Relaxed crystal structures

TlFeBr3 (Pnma), relaxed in r2SCAN+U:
{"group": "Pnma", "cell": {"a": 9.419, "b": 4.018, "c": 15.116}, "sites": [["Tl", "4c", 0.05, 0.25, 0.1718], ["Fe", "4c", 0.3402, 0.25, 0.9479], ["Br", "4c", 0.2298, 0.25, 0.7949], ["Br", "4c", 0.3233, 0.25, 0.505], ["Br", "4c", 0.4763, 0.25, 0.0998]]}

FeZrBr6 (C2/c), relaxed in r2SCAN+U:
{"group": "C2/c", "cell": {"a": 6.639, "b": 11.649, "c": 13.118, "beta": 90.17}, "sites": [["Fe", "4e", 0, 0.1664, 0.25], ["Zr", "4e", 0, 0.8399, 0.25], ["Br", "8f", 0.1502, 0.0007, 0.1327], ["Br", "8f", 0.1795, 0.3209, 0.6363], ["Br", "8f", 0.1804, 0.3256, 0.1328]]}

FeThI5Br (P1), relaxed in r2SCAN+U:
{"group": "P1", "cell": {"a": 8.206, "b": 8.156, "c": 8.042, "alpha": 109.42, "beta": 112.55, "gamma": 113.75}, "sites": [["Fe", "1a", 0, 0, 0], ["Th", "1a", 0.5025, 0.4987, 0.4923], ["Br", "1a", 0.3904, 0.2457, 0.0696], ["I", "1a", 0.0444, 0.3922, 0.2253], ["I", "1a", 0.2392, 0.0491, 0.4085], ["I", "1a", 0.5915, 0.7484, 0.938], ["I", "1a", 0.9635, 0.6144, 0.7718], ["I", "1a", 0.7732, 0.9563, 0.5926]]}

MgThI5Br (P1), no spin, relaxed in r2SCAN+U:
{"group": "P1", "cell": {"a": 8.215, "b": 8.17, "c": 8.067, "alpha": 108.92, "beta": 111.99, "gamma": 113.2}, "sites": [["Mg", "1a", 0, 0, 0], ["Th", "1a", 0.4978, 0.4975, 0.4941], ["Br", "1a", 0.3907, 0.2476, 0.0776], ["I", "1a", 0.0479, 0.3991, 0.232], ["I", "1a", 0.2405, 0.055, 0.4174], ["I", "1a", 0.5812, 0.7429, 0.932], ["I", "1a", 0.9494, 0.6015, 0.7641], ["I", "1a", 0.7613, 0.9457, 0.5833]]}

FeThI5Br (C2/m), relaxed in r2SCAN+U:
{"group": "C2/m", "cell": {"a": 13.682, "b": 10.476, "c": 15.146, "beta": 136.72}, "sites": [["Th", "2a", 0, 0, 0], ["Th", "2c", 0, 0, 0.5], ["Fe", "4i", 0.0131, 0, 0.2594], ["Br", "4i", 0.2902, 0, 0.1697], ["I", "8j", 0.0185, 0.2092, 0.1626], ["I", "4i", 0.2415, 0, 0.5144], ["I", "4i", 0.7726, 0, 0.1957], ["I", "4h", 0, 0.284, 0.5]]}

FeInI4Br (P1), relaxed in r2SCAN+U:
{"group": "P1", "cell": {"a": 7.518, "b": 7.561, "c": 8.295, "alpha": 63.97, "beta": 64.27, "gamma": 60.43}, "sites": [["Fe", "1a", 0, 0, 0], ["In", "1a", 0.6648, 0.6669, 0.9834], ["I", "1a", 0.0427, 0.3857, 0.8099], ["I", "1a", 0.3708, 0.7404, 0.8181], ["I", "1a", 0.5512, 0.5277, 0.3531], ["I", "1a", 0.7247, 0.0486, 0.8325], ["Br", "1a", 0.8851, 0.8842, 0.3226]]}
